Relaxed structures: P-3m1 Sb2Te(0001) on R-3m KLaO2(10-14)

7 cells of Sb2Te(0001) on 4 of KLaO2(10-14), with [1-100] along [1-210]; the film is strained by −0.7% and −0.9% in the plane and +1.4% along its normal. The learned potential PET-MAD placed the film on the substrate, for up to three pairs of terminations. DFT then relaxed up to 6 Å on each side of the interface, with the rest of the substrate held and the rest of the film rigid, and the same atoms of each slab alone.

The interface (28 K, 28 La, 56 O, 42 Sb and 21 Te atoms), relaxed in r2SCAN+rVV10:
175
Lattice="-7.4066 0 0 -3.7033 -15.0069 0 0 0 48" pbc="T T F"
K -7.402 -10.892 6.732
K -3.699 -10.892 6.732
K -7.402 -3.388 6.732
K -3.699 -3.388 6.732
O -9.26 -8.698 6.827
O -5.557 -8.698 6.827
O -5.557 -1.194 6.827
O -1.853 -1.194 6.827
La -7.407 -14.747 6.893
La -3.704 -14.747 6.893
La -7.407 -7.244 6.893
La -3.704 -7.244 6.893
O -9.259 -13.081 7.078
O -5.556 -13.081 7.078
O -5.556 -5.577 7.078
O -1.853 -5.577 7.078
O -7.405 -14.461 9.227
O -3.701 -14.461 9.227
O -7.404 -6.957 9.227
O -3.701 -6.957 9.227
La -9.261 -12.837 9.433
La -5.558 -12.837 9.433
La -5.558 -5.334 9.433
La -1.855 -5.334 9.433
K -9.257 -9.124 9.494
K -5.553 -9.124 9.494
K -5.553 -1.621 9.494
K -1.85 -1.621 9.494
O -7.408 -11.265 9.674
O -3.704 -11.265 9.674
O -7.408 -3.762 9.674
O -3.704 -3.762 9.674
O -9.258 -12.657 11.908
O -5.555 -12.657 11.908
O -5.555 -5.153 11.908
O -1.852 -5.153 11.908
K -7.407 -14.814 12.103
K -3.703 -14.814 12.103
La -7.407 -11.063 12.103
La -3.703 -11.063 12.103
K -7.407 -7.311 12.103
K -3.703 -7.311 12.103
La -7.407 -3.559 12.103
La -3.703 -3.559 12.103
O -9.258 -9.469 12.299
O -5.555 -9.469 12.299
O -5.555 -1.965 12.299
O -1.852 -1.965 12.299
O -7.407 -10.829 14.543
O -3.703 -10.829 14.543
O -7.407 -3.326 14.543
O -3.703 -3.326 14.543
K -9.258 -12.987 14.739
K -5.555 -12.987 14.739
La -9.258 -9.235 14.739
La -5.555 -9.235 14.739
K -5.555 -5.483 14.739
K -1.852 -5.483 14.739
La -5.555 -1.731 14.739
La -1.852 -1.731 14.739
O -7.407 -7.641 14.934
O -3.703 -7.641 14.934
O -7.407 -0.137 14.934
O -3.703 -0.137 14.934
O -9.258 -9.001 17.179
O -5.555 -9.001 17.179
O -5.555 -1.498 17.179
O -1.852 -1.498 17.179
La -7.407 -14.911 17.374
La -3.703 -14.911 17.374
K -7.407 -11.159 17.374
K -3.703 -11.159 17.374
La -7.407 -7.407 17.374
La -3.703 -7.407 17.374
K -7.407 -3.655 17.374
K -3.703 -3.655 17.374
O -9.258 -13.316 17.57
O -5.555 -13.316 17.57
O -5.555 -5.813 17.57
O -1.852 -5.813 17.57
O -7.403 -14.702 19.817
O -3.702 -14.702 19.817
O -7.405 -7.197 19.818
O -3.701 -7.197 19.818
La -9.256 -13.13 20.044
K -9.255 -9.354 20.009
K -5.553 -9.36 19.994
La -5.553 -5.629 20.048
La -1.849 -5.628 20.045
K -5.553 -1.852 20.003
K -1.851 -1.852 19.997
La -5.553 -13.133 20.05
O -7.403 -11.502 20.284
O -3.7 -11.503 20.285
O -7.403 -3.998 20.286
O -3.701 -3.999 20.285
O -9.252 -12.898 22.402
O -5.549 -12.88 22.421
O -5.549 -5.372 22.416
O -1.845 -5.389 22.41
La -7.401 -11.253 22.619
La -3.702 -11.254 22.62
O -5.548 -9.763 22.642
La -7.413 -3.752 22.619
La -3.69 -3.752 22.618
O -1.846 -2.281 22.649
O -9.252 -9.785 22.684
K -7.399 -7.576 22.745
K -3.709 -7.577 22.74
O -5.548 -2.257 22.683
K -7.401 -0.068 22.745
K -3.703 -0.071 22.739
Te -9.284 -12.731 25.846
Te -5.588 -2.013 25.767
Te -5.58 -14.877 25.915
Te -5.59 -10.599 25.859
Te -9.289 -8.465 25.858
Te -5.58 -6.298 25.861
Te -1.897 -4.16 25.887
Sb -10.466 -14.918 27.581
Sb -6.772 -12.713 27.576
Sb -3.082 -10.634 27.59
Sb -6.794 -8.42 27.572
Sb -3.067 -6.349 27.562
Sb -6.766 -4.13 27.587
Sb -3.119 -2.022 27.557
Te -4.334 -12.738 29.544
Te -8.032 -6.297 29.537
Te -0.639 -2.015 29.534
Te -8.042 -14.882 29.574
Te -8.047 -10.587 29.558
Te -4.341 -8.451 29.558
Te -4.345 -4.16 29.558
Sb -5.558 -14.882 31.527
Sb -9.261 -12.738 31.527
Sb -5.558 -10.594 31.527
Sb -9.261 -8.45 31.527
Sb -5.558 -6.307 31.527
Sb -1.855 -4.163 31.527
Sb -5.558 -2.019 31.527
Te -10.495 -14.879 33.236
Te -6.792 -12.735 33.236
Te -3.089 -10.591 33.236
Te -6.792 -8.448 33.236
Te -3.089 -6.304 33.236
Te -6.792 -4.16 33.236
Te -3.089 -2.016 33.236
Sb -8.032 -14.88 35.846
Sb -4.329 -12.736 35.846
Sb -8.032 -10.592 35.846
Sb -4.329 -8.449 35.846
Sb -8.032 -6.305 35.846
Sb -4.329 -4.161 35.846
Sb -0.625 -2.017 35.846
Sb -5.557 -14.875 37.374
Sb -9.26 -12.731 37.374
Sb -5.557 -10.587 37.374
Sb -9.26 -8.443 37.374
Sb -5.557 -6.299 37.374
Sb -1.854 -4.155 37.374
Sb -5.557 -2.012 37.374
Sb -10.492 -14.88 39.703
Sb -6.789 -12.736 39.703
Sb -3.086 -10.592 39.703
Sb -6.789 -8.448 39.703
Sb -3.086 -6.304 39.703
Sb -6.789 -4.16 39.703
Sb -3.086 -2.017 39.703
Sb -8.024 -14.879 41.23
Sb -4.32 -12.735 41.23
Sb -8.024 -10.591 41.23
Sb -4.32 -8.447 41.23
Sb -8.024 -6.303 41.23
Sb -4.32 -4.16 41.23
Sb -0.617 -2.016 41.23

The strained slab of P-3m1 Sb2Te(0001) alone (42 Sb and 21 Te atoms), relaxed in r2SCAN+rVV10:
63
Lattice="-7.4066 0 0 -3.7033 -15.0069 0 0 0 28.8" pbc="T T F"
Te -5.581 -14.883 6.721
Te -9.284 -12.74 6.721
Te -5.581 -10.596 6.721
Te -9.284 -8.452 6.721
Te -5.581 -6.308 6.721
Te -1.877 -4.164 6.721
Te -5.581 -2.02 6.721
Sb -10.51 -14.888 8.405
Sb -6.806 -12.744 8.405
Sb -3.103 -10.6 8.405
Sb -6.806 -8.456 8.405
Sb -3.103 -6.312 8.405
Sb -6.806 -4.169 8.405
Sb -3.103 -2.025 8.405
Te -8.036 -14.883 10.386
Te -4.332 -12.739 10.386
Te -8.036 -10.595 10.386
Te -4.332 -8.452 10.386
Te -8.036 -6.308 10.386
Te -4.332 -4.164 10.386
Te -0.629 -2.02 10.386
Sb -5.558 -14.887 12.354
Sb -9.261 -12.743 12.354
Sb -5.558 -10.599 12.354
Sb -9.261 -8.455 12.354
Sb -5.557 -6.311 12.354
Sb -1.854 -4.168 12.354
Sb -5.558 -2.024 12.354
Te -10.495 -14.884 14.063
Te -6.791 -12.74 14.063
Te -3.088 -10.596 14.063
Te -6.791 -8.452 14.063
Te -3.088 -6.309 14.063
Te -6.791 -4.165 14.063
Te -3.088 -2.021 14.063
Sb -8.031 -14.885 16.673
Sb -4.328 -12.741 16.673
Sb -8.031 -10.597 16.673
Sb -4.328 -8.453 16.673
Sb -8.031 -6.31 16.673
Sb -4.328 -4.166 16.673
Sb -0.625 -2.022 16.673
Sb -5.556 -14.879 18.201
Sb -9.259 -12.736 18.201
Sb -5.556 -10.592 18.201
Sb -9.259 -8.448 18.201
Sb -5.556 -6.304 18.201
Sb -1.853 -4.16 18.201
Sb -5.556 -2.016 18.201
Sb -10.491 -14.884 20.53
Sb -6.788 -12.741 20.53
Sb -3.085 -10.597 20.53
Sb -6.788 -8.453 20.53
Sb -3.085 -6.309 20.53
Sb -6.788 -4.165 20.53
Sb -3.085 -2.021 20.53
Sb -8.023 -14.884 22.056
Sb -4.32 -12.74 22.056
Sb -8.023 -10.596 22.056
Sb -4.32 -8.452 22.056
Sb -8.023 -6.308 22.056
Sb -4.32 -4.165 22.056
Sb -0.616 -2.021 22.056

The interface (28 K, 28 La, 56 O, 42 Sb and 21 Te atoms), relaxed in r2SCAN+rVV10:
175
Lattice="-7.4066 0 0 -3.7033 -15.0069 0 0 0 48" pbc="T T F"
K -7.402 -10.892 6.696
K -3.699 -10.892 6.696
K -7.402 -3.388 6.696
K -3.699 -3.388 6.696
O -9.26 -8.698 6.791
O -5.557 -8.698 6.791
O -5.557 -1.194 6.791
O -1.853 -1.194 6.791
La -7.407 -14.747 6.856
La -3.704 -14.747 6.856
La -7.407 -7.244 6.856
La -3.704 -7.244 6.856
O -9.259 -13.081 7.041
O -5.556 -13.081 7.041
O -5.556 -5.577 7.041
O -1.853 -5.577 7.041
O -7.405 -14.461 9.191
O -3.701 -14.461 9.191
O -7.404 -6.957 9.191
O -3.701 -6.957 9.191
La -9.261 -12.837 9.396
La -5.558 -12.837 9.396
La -5.558 -5.334 9.396
La -1.855 -5.334 9.396
K -9.257 -9.124 9.457
K -5.553 -9.124 9.457
K -5.553 -1.621 9.457
K -1.85 -1.621 9.457
O -7.408 -11.265 9.637
O -3.704 -11.265 9.637
O -7.408 -3.762 9.637
O -3.704 -3.762 9.637
O -9.258 -12.657 11.871
O -5.555 -12.657 11.871
O -5.555 -5.153 11.871
O -1.852 -5.153 11.871
K -7.407 -14.814 12.067
K -3.703 -14.814 12.067
La -7.407 -11.063 12.067
La -3.703 -11.063 12.067
K -7.407 -7.311 12.067
K -3.703 -7.311 12.067
La -7.407 -3.559 12.067
La -3.703 -3.559 12.067
O -9.258 -9.469 12.262
O -5.555 -9.469 12.262
O -5.555 -1.965 12.262
O -1.852 -1.965 12.262
O -7.407 -10.829 14.507
O -3.703 -10.829 14.507
O -7.407 -3.326 14.507
O -3.703 -3.326 14.507
K -9.258 -12.987 14.702
K -5.555 -12.987 14.702
La -9.258 -9.235 14.702
La -5.555 -9.235 14.702
K -5.555 -5.483 14.702
K -1.852 -5.483 14.702
La -5.555 -1.731 14.702
La -1.852 -1.731 14.702
O -7.407 -7.641 14.898
O -3.703 -7.641 14.898
O -7.407 -0.137 14.898
O -3.703 -0.137 14.898
O -9.258 -9.001 17.142
O -5.555 -9.001 17.142
O -5.555 -1.498 17.142
O -1.852 -1.498 17.142
La -7.407 -14.911 17.338
La -3.703 -14.911 17.338
K -7.407 -11.159 17.338
K -3.703 -11.159 17.338
La -7.407 -7.407 17.338
La -3.703 -7.407 17.338
K -7.407 -3.655 17.338
K -3.703 -3.655 17.338
O -9.258 -13.316 17.533
O -5.555 -13.316 17.533
O -5.555 -5.813 17.533
O -1.852 -5.813 17.533
O -7.41 -14.701 19.781
O -3.702 -14.702 19.782
O -7.407 -7.196 19.782
O -3.705 -7.197 19.78
La -9.257 -13.129 20.01
La -5.559 -13.128 20.007
K -9.266 -9.358 19.958
K -5.554 -9.354 19.968
La -5.554 -5.625 20.008
La -1.855 -5.625 20.008
K -5.544 -1.852 19.961
K -1.865 -1.851 19.968
O -7.406 -11.497 20.244
O -3.702 -11.502 20.237
O -7.405 -3.995 20.223
O -3.703 -3.995 20.258
O -9.251 -12.878 22.384
O -5.547 -12.894 22.367
O -5.552 -5.387 22.377
O -1.84 -5.376 22.373
La -3.701 -11.261 22.575
La -7.404 -11.242 22.581
O -9.254 -9.765 22.621
K -7.452 -7.563 22.644
La -3.707 -3.758 22.596
La -7.399 -3.741 22.561
O -5.545 -2.274 22.628
K -0.039 -0.091 22.636
O -5.547 -9.785 22.651
K -3.74 -7.595 22.714
O -1.849 -2.272 22.655
K -3.75 -0.054 22.73
Sb -2.547 -1.767 25.893
Sb -9.953 -14.624 25.991
Sb -6.255 -12.501 25.969
Sb -2.556 -10.347 25.951
Sb -6.249 -8.214 25.961
Sb -2.542 -6.059 25.954
Sb -6.259 -3.928 25.988
Sb -7.476 -14.649 27.504
Sb -3.779 -12.485 27.517
Sb -7.485 -10.351 27.49
Sb -3.78 -8.202 27.495
Sb -7.48 -6.075 27.514
Sb -3.762 -3.905 27.476
Sb -7.498 -1.771 27.485
Sb -5.033 -14.631 29.817
Sb -8.737 -12.494 29.817
Sb -5.034 -10.346 29.82
Sb -8.737 -8.203 29.82
Sb -5.033 -6.057 29.816
Sb -1.329 -3.916 29.819
Sb -5.036 -1.77 29.818
Sb -9.961 -14.633 31.348
Sb -6.258 -12.489 31.348
Sb -2.555 -10.345 31.348
Sb -6.258 -8.201 31.348
Sb -2.555 -6.058 31.348
Sb -6.258 -3.914 31.348
Sb -2.555 -1.77 31.348
Te -7.498 -14.633 33.956
Te -3.795 -12.489 33.956
Te -7.498 -10.345 33.956
Te -3.795 -8.201 33.956
Te -7.498 -6.057 33.956
Te -3.795 -3.913 33.956
Te -7.498 -1.77 33.956
Sb -5.026 -14.631 35.664
Sb -8.73 -12.487 35.664
Sb -5.026 -10.343 35.664
Sb -8.73 -8.2 35.664
Sb -5.026 -6.056 35.664
Sb -1.323 -3.912 35.664
Sb -5.026 -1.768 35.664
Te -9.961 -14.631 37.603
Te -6.258 -12.487 37.603
Te -2.555 -10.343 37.603
Te -6.258 -8.199 37.603
Te -2.555 -6.055 37.603
Te -6.258 -3.911 37.603
Te -2.555 -1.768 37.603
Sb -7.482 -14.631 39.581
Sb -3.779 -12.487 39.581
Sb -7.482 -10.343 39.581
Sb -3.779 -8.199 39.581
Sb -7.482 -6.056 39.581
Sb -3.779 -3.912 39.581
Sb -7.482 -1.768 39.581
Te -5.017 -14.632 41.273
Te -8.72 -12.488 41.273
Te -5.017 -10.344 41.273
Te -8.72 -8.2 41.273
Te -5.017 -6.057 41.273
Te -1.313 -3.913 41.273
Te -5.017 -1.769 41.273

The strained slab of P-3m1 Sb2Te(0001) alone (42 Sb and 21 Te atoms), relaxed in r2SCAN+rVV10:
63
Lattice="-7.4066 0 0 -3.7033 -15.0069 0 0 0 28.8" pbc="T T F"
Sb -9.979 -14.635 6.747
Sb -6.275 -12.491 6.747
Sb -2.572 -10.348 6.747
Sb -6.275 -8.204 6.747
Sb -2.572 -6.06 6.747
Sb -6.275 -3.916 6.747
Sb -2.572 -1.772 6.747
Sb -7.507 -14.633 8.276
Sb -3.804 -12.489 8.276
Sb -7.507 -10.345 8.276
Sb -3.804 -8.202 8.276
Sb -7.507 -6.058 8.276
Sb -3.804 -3.914 8.276
Sb -7.507 -1.77 8.276
Sb -5.037 -14.637 10.603
Sb -8.74 -12.493 10.603
Sb -5.037 -10.35 10.603
Sb -8.74 -8.206 10.603
Sb -5.037 -6.062 10.603
Sb -1.334 -3.918 10.603
Sb -5.037 -1.774 10.603
Sb -9.973 -14.636 12.128
Sb -6.269 -12.492 12.128
Sb -2.566 -10.348 12.128
Sb -6.269 -8.204 12.128
Sb -2.566 -6.06 12.128
Sb -6.269 -3.916 12.128
Sb -2.566 -1.773 12.128
Te -7.509 -14.635 14.736
Te -3.806 -12.492 14.736
Te -7.509 -10.348 14.736
Te -3.806 -8.204 14.736
Te -7.509 -6.06 14.736
Te -3.806 -3.916 14.736
Te -7.509 -1.772 14.736
Sb -5.037 -14.634 16.444
Sb -8.741 -12.49 16.444
Sb -5.037 -10.346 16.444
Sb -8.741 -8.202 16.444
Sb -5.037 -6.058 16.444
Sb -1.334 -3.915 16.444
Sb -5.037 -1.771 16.444
Te -9.972 -14.633 18.384
Te -6.269 -12.49 18.384
Te -2.566 -10.346 18.384
Te -6.269 -8.202 18.384
Te -2.566 -6.058 18.384
Te -6.269 -3.914 18.384
Te -2.566 -1.77 18.384
Sb -7.493 -14.634 20.361
Sb -3.79 -12.49 20.361
Sb -7.493 -10.346 20.361
Sb -3.79 -8.202 20.361
Sb -7.493 -6.058 20.361
Sb -3.79 -3.914 20.361
Sb -7.493 -1.771 20.361
Te -5.028 -14.635 22.053
Te -8.731 -12.491 22.053
Te -5.028 -10.347 22.053
Te -8.731 -8.203 22.053
Te -5.028 -6.059 22.053
Te -1.324 -3.916 22.053
Te -5.028 -1.772 22.053
